Relaxed surfaces of HfZnAl8Ni10 (I4/m)

Miller indices refer to the conventional cell with roughly a = 9.2 Å, c = 5.7 Å. A slab's termination, or an adsorbate's site, needn't be the most stable one. Unless it was free, the lattice is the bulk crystal's, which may come from another functional.

A (120) slab (32 Al, 4 Hf, 40 Ni and 4 Zn atoms), relaxed in RPBE:
80
Lattice="5.8193 0 0 0 21.0371 0 0 0 21.5109" pbc="T T F"
Hf 2.91 14.694 7.433
Ni 1.499 0.046 7.525
Ni 4.321 0.046 7.525
Al 0 2.187 7.533
Zn 0 14.705 7.472
Al 2.91 18.928 7.55
Al 0 18.973 7.474
Al 2.91 2.176 7.566
Al 0 6.338 7.552
Al 2.91 6.336 7.611
Al 0 10.441 7.579
Al 2.91 10.513 7.632
Ni 1.403 16.885 7.72
Ni 4.416 16.885 7.72
Ni 1.441 4.258 7.752
Ni 4.378 4.258 7.752
Ni 1.458 8.414 7.76
Ni 4.361 8.414 7.76
Ni 1.389 12.532 7.783
Ni 4.43 12.532 7.783
Hf 0 21.033 9.594
Zn 2.91 21.026 9.644
Ni 1.47 2.203 9.717
Ni 4.349 2.203 9.717
Al 0 4.254 9.737
Al 2.91 4.275 9.714
Ni 1.433 6.344 9.709
Ni 4.386 6.344 9.709
Al 0 8.419 9.737
Al 2.91 8.443 9.722
Al 2.91 12.609 9.704
Ni 1.468 14.707 9.68
Ni 4.352 14.707 9.68
Al 0 16.785 9.712
Al 2.91 16.773 9.653
Ni 1.459 18.832 9.731
Ni 4.36 18.832 9.731
Ni 1.425 10.531 9.776
Ni 4.394 10.531 9.776
Al 0 12.632 9.782
Al 2.91 14.716 11.729
Ni 1.485 16.818 11.735
Ni 4.335 16.818 11.735
Al 0 2.036 11.797
Al 2.91 2.058 11.774
Ni 1.44 4.108 11.794
Ni 4.38 4.108 11.794
Ni 1.451 8.516 11.78
Ni 4.369 8.516 11.78
Al 2.91 10.563 11.799
Ni 1.442 12.641 11.831
Ni 4.377 12.641 11.831
Al 0 14.739 11.807
Al 0 18.905 11.789
Al 2.91 18.929 11.774
Ni 1.477 21.004 11.802
Ni 4.343 21.004 11.802
Zn 0 6.322 11.867
Hf 2.91 6.316 11.917
Al 0 10.575 11.858
Ni 1.52 14.817 13.728
Ni 4.299 14.817 13.728
Ni 1.468 2.053 13.759
Ni 4.351 2.053 13.759
Ni 1.507 10.463 13.79
Ni 4.313 10.463 13.79
Ni 1.452 18.934 13.751
Ni 4.368 18.934 13.751
Al 0 4.135 13.945
Al 0 16.836 13.879
Al 2.91 16.907 13.931
Al 0 21.012 13.9
Al 2.91 4.124 13.978
Ni 1.411 6.265 13.986
Ni 4.408 6.265 13.986
Al 0 8.42 13.961
Al 2.91 8.375 14.037
Zn 2.91 12.644 14.039
Al 2.91 21.01 13.959
Hf 0 12.655 14.078

A (120) slab with C added as an adsorbate (32 Al, 1 C, 4 Hf, 40 Ni and 4 Zn atoms), relaxed in RPBE with the first 40 atoms held:
81
Lattice="5.8193 0 0 0 21.0371 0 0 0 21.5109" pbc="T T F"
Zn 0 14.705 6.222
Hf 2.91 14.694 6.183
Al 0 18.973 6.224
Ni 1.499 0.046 6.275
Ni 4.321 0.046 6.275
Al 0 2.187 6.283
Al 2.91 2.176 6.316
Al 0 6.338 6.302
Al 0 10.441 6.329
Al 2.91 18.928 6.3
Al 2.91 6.336 6.361
Al 2.91 10.513 6.382
Ni 1.441 4.258 6.502
Ni 4.378 4.258 6.502
Ni 1.458 8.414 6.51
Ni 4.361 8.414 6.51
Ni 1.389 12.532 6.533
Ni 4.43 12.532 6.533
Ni 1.403 16.885 6.47
Ni 4.416 16.885 6.47
Hf 0 21.033 8.344
Ni 1.468 14.707 8.43
Ni 4.352 14.707 8.43
Al 2.91 16.773 8.403
Zn 2.91 21.026 8.394
Ni 1.47 2.203 8.467
Ni 4.349 2.203 8.467
Al 0 4.254 8.487
Al 2.91 4.275 8.464
Ni 1.433 6.344 8.459
Ni 4.386 6.344 8.459
Al 0 8.419 8.487
Al 2.91 8.443 8.472
Ni 1.425 10.531 8.526
Ni 4.394 10.531 8.526
Al 0 12.632 8.532
Al 2.91 12.609 8.454
Al 0 16.785 8.462
Ni 1.459 18.832 8.481
Ni 4.36 18.832 8.481
Al 0 2.042 10.543
Al 2.91 2.068 10.521
Ni 1.443 8.526 10.547
Ni 4.377 8.526 10.547
Al 2.91 10.586 10.492
Al 2.91 14.732 10.473
Ni 1.486 16.83 10.485
Ni 4.333 16.83 10.485
Al 0 18.912 10.535
Al 2.91 18.937 10.52
Ni 1.478 21.012 10.549
Ni 4.341 21.012 10.549
Ni 1.433 4.117 10.553
Ni 4.386 4.117 10.553
Zn 0 6.324 10.596
Hf 2.91 6.303 10.649
Ni 1.423 12.677 10.569
Ni 4.396 12.677 10.569
Al 0 14.758 10.555
Al 0 10.587 10.69
Ni 1.468 2.05 12.507
Ni 4.351 2.05 12.507
Ni 1.523 14.856 12.471
Ni 4.296 14.856 12.471
Ni 1.451 18.952 12.498
Ni 4.368 18.952 12.498
Ni 1.73 10.42 12.588
Ni 4.089 10.42 12.588
Al 0 16.86 12.629
Al 0 21.02 12.649
Al 0 4.115 12.704
Al 2.91 4.114 12.726
Ni 1.399 6.246 12.719
Ni 4.42 6.246 12.719
Al 0 8.391 12.733
Zn 2.91 12.71 12.733
Al 2.91 16.933 12.681
Al 2.91 21.019 12.711
Al 2.91 8.277 12.777
Hf 0 12.667 12.857
C 0 10.453 13.112

A (120) slab with C added as an adsorbate (32 Al, 1 C, 4 Hf, 40 Ni and 4 Zn atoms), relaxed in RPBE with the first 40 atoms held:
81
Lattice="5.8193 0 0 0 21.0371 0 0 0 21.5109" pbc="T T F"
Zn 0 14.705 6.222
Hf 2.91 14.694 6.183
Al 0 18.973 6.224
Ni 1.499 0.046 6.275
Ni 4.321 0.046 6.275
Al 0 2.187 6.283
Al 2.91 2.176 6.316
Al 0 6.338 6.302
Al 0 10.441 6.329
Al 2.91 18.928 6.3
Al 2.91 6.336 6.361
Al 2.91 10.513 6.382
Ni 1.441 4.258 6.502
Ni 4.378 4.258 6.502
Ni 1.458 8.414 6.51
Ni 4.361 8.414 6.51
Ni 1.389 12.532 6.533
Ni 4.43 12.532 6.533
Ni 1.403 16.885 6.47
Ni 4.416 16.885 6.47
Hf 0 21.033 8.344
Ni 1.468 14.707 8.43
Ni 4.352 14.707 8.43
Al 2.91 16.773 8.403
Zn 2.91 21.026 8.394
Ni 1.47 2.203 8.467
Ni 4.349 2.203 8.467
Al 0 4.254 8.487
Al 2.91 4.275 8.464
Ni 1.433 6.344 8.459
Ni 4.386 6.344 8.459
Al 0 8.419 8.487
Al 2.91 8.443 8.472
Ni 1.425 10.531 8.526
Ni 4.394 10.531 8.526
Al 0 12.632 8.532
Al 2.91 12.609 8.454
Al 0 16.785 8.462
Ni 1.459 18.832 8.481
Ni 4.36 18.832 8.481
Al 2.91 2.054 10.506
Ni 1.444 4.097 10.542
Ni 4.375 4.097 10.542
Zn 0 6.316 10.549
Ni 1.464 8.508 10.527
Ni 4.355 8.508 10.527
Al 2.91 10.553 10.523
Al 2.91 14.701 10.478
Ni 1.485 16.805 10.478
Ni 4.335 16.805 10.478
Al 0 18.899 10.537
Al 2.91 18.92 10.526
Al 0 2.027 10.554
Al 0 10.557 10.611
Ni 1.443 12.61 10.602
Ni 4.376 12.61 10.602
Al 0 14.719 10.554
Ni 1.481 21.007 10.561
Ni 4.338 21.007 10.561
Hf 2.91 6.304 10.69
Ni 1.499 2.034 12.512
Ni 4.32 2.034 12.512
Ni 1.543 10.434 12.541
Ni 4.276 10.434 12.541
Ni 1.516 14.795 12.477
Ni 4.303 14.795 12.477
Ni 1.447 18.914 12.501
Ni 4.373 18.914 12.501
Al 0 16.815 12.618
Al 0 21.005 12.65
Al 0 4.034 12.701
Al 0 8.461 12.7
Al 2.91 16.887 12.671
Al 2.91 20.975 12.721
Al 2.91 4.112 12.762
Ni 1.169 6.235 12.77
Ni 4.65 6.235 12.771
Al 2.909 8.343 12.825
Hf 0 12.623 12.835
Zn 2.91 12.638 12.802
C 2.91 6.219 13.096

A (312) slab (32 Al, 4 Hf, 40 Ni and 4 Zn atoms), relaxed in RPBE:
80
Lattice="7.261 0 0 2.5971 17.0508 0 0 0 21.3552" pbc="T T F"
Hf 4.925 13.713 7.393
Al 2.423 1.83 7.51
Al 4.85 3.432 7.533
Zn 7.281 5.133 7.452
Al 2.438 6.878 7.5
Al 4.87 8.575 7.488
Al 7.323 10.345 7.538
Al 2.504 11.932 7.507
Al 7.36 15.449 7.455
Al 7.234 0.005 7.593
Ni 4.761 5.965 7.566
Ni 7.375 7.84 7.569
Ni 4.81 0.911 7.709
Ni 7.217 2.522 7.719
Ni 2.491 4.335 7.678
Ni 2.482 9.43 7.701
Ni 4.874 11.07 7.73
Ni 7.433 12.895 7.687
Ni 2.413 14.491 7.685
Ni 5.026 16.37 7.689
Al 1.224 3.473 9.592
Al 3.681 5.115 9.621
Hf 6.102 6.851 9.554
Ni 3.61 7.718 9.649
Al 8.52 8.607 9.613
Al 6.157 12.001 9.606
Ni 3.742 12.802 9.627
Ni 6.193 14.516 9.609
Zn 3.758 15.39 9.619
Al 3.601 0.034 9.659
Ni 1.255 0.958 9.654
Al 6.037 1.693 9.66
Ni 3.633 2.584 9.702
Ni 6.042 4.208 9.705
Ni 1.334 6.008 9.672
Ni 6.117 9.486 9.658
Al 3.7 10.246 9.692
Ni 8.583 11.154 9.687
Al 8.594 13.669 9.686
Ni 8.521 16.187 9.655
Ni 7.314 2.65 11.65
Ni 4.761 0.85 11.683
Al 2.415 1.744 11.734
Ni 2.462 4.274 11.653
Al 7.319 5.165 11.695
Ni 4.84 5.901 11.701
Al 2.494 6.824 11.696
Ni 7.432 7.722 11.7
Zn 4.934 8.519 11.736
Ni 2.499 9.393 11.746
Al 7.359 10.24 11.669
Ni 4.95 11.107 11.728
Al 2.535 11.908 11.749
Ni 7.37 12.755 11.669
Al 4.992 13.663 11.663
Ni 2.575 14.423 11.697
Al 7.433 15.302 11.742
Ni 5.082 16.191 11.706
Hf 7.254 0.008 11.801
Al 4.871 3.386 11.763
Ni 6.139 4.336 13.636
Ni 1.285 5.947 13.646
Ni 3.818 12.839 13.625
Ni 3.604 2.523 13.677
Ni 3.667 7.539 13.667
Ni 6.279 9.418 13.67
Ni 8.52 11.014 13.668
Ni 6.21 14.479 13.654
Ni 1.334 0.894 13.789
Al 1.245 3.427 13.822
Al 3.672 5.029 13.845
Al 6.122 6.854 13.762
Al 6.188 11.977 13.848
Al 8.63 13.564 13.817
Ni 8.578 16.069 13.786
Zn 6.075 1.725 13.903
Al 1.332 8.46 13.9
Al 3.822 15.334 13.867
Al 6.255 17.031 13.855
Hf 3.767 10.196 13.962

A (312) slab with C added as an adsorbate (32 Al, 1 C, 4 Hf, 40 Ni and 4 Zn atoms), relaxed in RPBE with the first 40 atoms held:
81
Lattice="7.261 0 0 2.5971 17.0508 0 0 0 21.3552" pbc="T T F"
Hf 4.925 13.713 6.143
Zn 7.281 5.133 6.202
Al 2.438 6.878 6.25
Al 4.87 8.575 6.238
Al 7.36 15.449 6.205
Al 7.234 0.005 6.343
Al 2.423 1.83 6.26
Al 4.85 3.432 6.283
Ni 4.761 5.965 6.316
Ni 7.375 7.84 6.319
Al 7.323 10.345 6.288
Al 2.504 11.932 6.257
Ni 2.491 4.335 6.428
Ni 7.433 12.895 6.437
Ni 2.413 14.491 6.435
Ni 5.026 16.37 6.439
Ni 4.81 0.911 6.459
Ni 7.217 2.522 6.469
Ni 2.482 9.43 6.451
Ni 4.874 11.07 6.48
Al 1.224 3.473 8.342
Hf 6.102 6.851 8.304
Al 3.601 0.034 8.409
Ni 1.255 0.958 8.404
Al 6.037 1.693 8.41
Al 3.681 5.115 8.371
Ni 1.334 6.008 8.422
Ni 3.61 7.718 8.399
Al 8.52 8.607 8.363
Ni 6.117 9.486 8.408
Al 3.7 10.246 8.442
Ni 8.583 11.154 8.437
Al 6.157 12.001 8.356
Ni 3.742 12.802 8.377
Al 8.594 13.669 8.436
Ni 6.193 14.516 8.359
Zn 3.758 15.39 8.369
Ni 8.521 16.187 8.405
Ni 3.633 2.584 8.452
Ni 6.042 4.208 8.455
Ni 4.763 0.838 10.435
Ni 7.314 2.644 10.396
Ni 2.46 4.256 10.389
Al 7.317 5.16 10.43
Al 2.5 6.82 10.438
Al 7.362 10.24 10.412
Ni 7.377 12.754 10.417
Al 4.999 13.661 10.41
Ni 2.58 14.421 10.444
Hf 7.256 0.003 10.549
Al 2.414 1.727 10.481
Al 4.871 3.37 10.512
Ni 4.848 5.891 10.488
Ni 7.433 7.718 10.476
Zn 4.941 8.509 10.54
Ni 2.502 9.406 10.478
Ni 4.948 11.116 10.48
Al 2.553 11.911 10.492
Al 7.438 15.298 10.491
Ni 5.086 16.185 10.453
Ni 3.612 2.455 12.425
Ni 6.173 4.306 12.379
Ni 1.292 5.896 12.389
Ni 8.54 11.049 12.408
Ni 3.823 12.855 12.373
Ni 6.222 14.479 12.404
Ni 1.333 0.859 12.547
Ni 3.568 7.325 12.544
Ni 6.487 9.497 12.536
Ni 8.591 16.069 12.542
Al 1.25 3.376 12.586
Al 3.657 4.903 12.605
Al 6.176 6.783 12.567
Al 1.405 8.432 12.621
Al 6.2 11.993 12.597
Al 8.643 13.573 12.574
Al 3.83 15.328 12.621
Al 6.26 17 12.614
Zn 6.087 1.701 12.663
Hf 3.782 10.202 12.751
C 5.021 8.417 12.988

A (312) slab with C added as an adsorbate (32 Al, 1 C, 4 Hf, 40 Ni and 4 Zn atoms), relaxed in RPBE with the first 40 atoms held:
81
Lattice="7.261 0 0 2.5971 17.0508 0 0 0 21.3552" pbc="T T F"
Hf 4.925 13.713 6.143
Zn 7.281 5.133 6.202
Al 2.438 6.878 6.25
Al 4.87 8.575 6.238
Al 7.36 15.449 6.205
Al 7.234 0.005 6.343
Al 2.423 1.83 6.26
Al 4.85 3.432 6.283
Ni 4.761 5.965 6.316
Ni 7.375 7.84 6.319
Al 7.323 10.345 6.288
Al 2.504 11.932 6.257
Ni 2.491 4.335 6.428
Ni 7.433 12.895 6.437
Ni 2.413 14.491 6.435
Ni 5.026 16.37 6.439
Ni 4.81 0.911 6.459
Ni 7.217 2.522 6.469
Ni 2.482 9.43 6.451
Ni 4.874 11.07 6.48
Al 1.224 3.473 8.342
Hf 6.102 6.851 8.304
Al 3.601 0.034 8.409
Ni 1.255 0.958 8.404
Al 6.037 1.693 8.41
Al 3.681 5.115 8.371
Ni 1.334 6.008 8.422
Ni 3.61 7.718 8.399
Al 8.52 8.607 8.363
Ni 6.117 9.486 8.408
Al 3.7 10.246 8.442
Ni 8.583 11.154 8.437
Al 6.157 12.001 8.356
Ni 3.742 12.802 8.377
Al 8.594 13.669 8.436
Ni 6.193 14.516 8.359
Zn 3.758 15.39 8.369
Ni 8.521 16.187 8.405
Ni 3.633 2.584 8.452
Ni 6.042 4.208 8.455
Ni 4.769 0.847 10.435
Ni 7.319 2.645 10.401
Ni 2.461 4.267 10.4
Al 7.317 5.158 10.438
Ni 4.837 5.895 10.448
Al 2.489 6.815 10.44
Al 7.332 10.226 10.392
Ni 7.399 12.748 10.438
Al 5.008 13.676 10.394
Ni 5.096 16.207 10.44
Hf 7.257 0.01 10.542
Al 2.422 1.745 10.482
Al 4.874 3.383 10.511
Ni 7.427 7.712 10.45
Zn 4.913 8.512 10.473
Ni 2.493 9.385 10.508
Ni 4.928 11.105 10.464
Ni 2.577 14.41 10.486
Al 7.44 15.3 10.474
Al 2.537 11.902 10.591
Ni 3.615 2.525 12.427
Ni 6.148 4.32 12.383
Ni 1.28 5.915 12.391
Ni 3.674 7.498 12.413
Ni 6.26 9.349 12.4
Ni 6.235 14.484 12.403
Ni 1.34 0.912 12.534
Al 6.117 6.82 12.524
Ni 8.322 10.861 12.492
Ni 3.977 13.011 12.478
Ni 8.57 16.072 12.529
Al 1.251 3.419 12.581
Al 3.675 5.016 12.598
Al 6.153 11.964 12.566
Al 8.596 13.599 12.611
Al 3.879 15.432 12.615
Al 6.267 17.047 12.614
Zn 6.08 1.719 12.651
Al 1.333 8.395 12.655
Hf 3.763 10.178 12.761
C 2.503 11.964 12.962
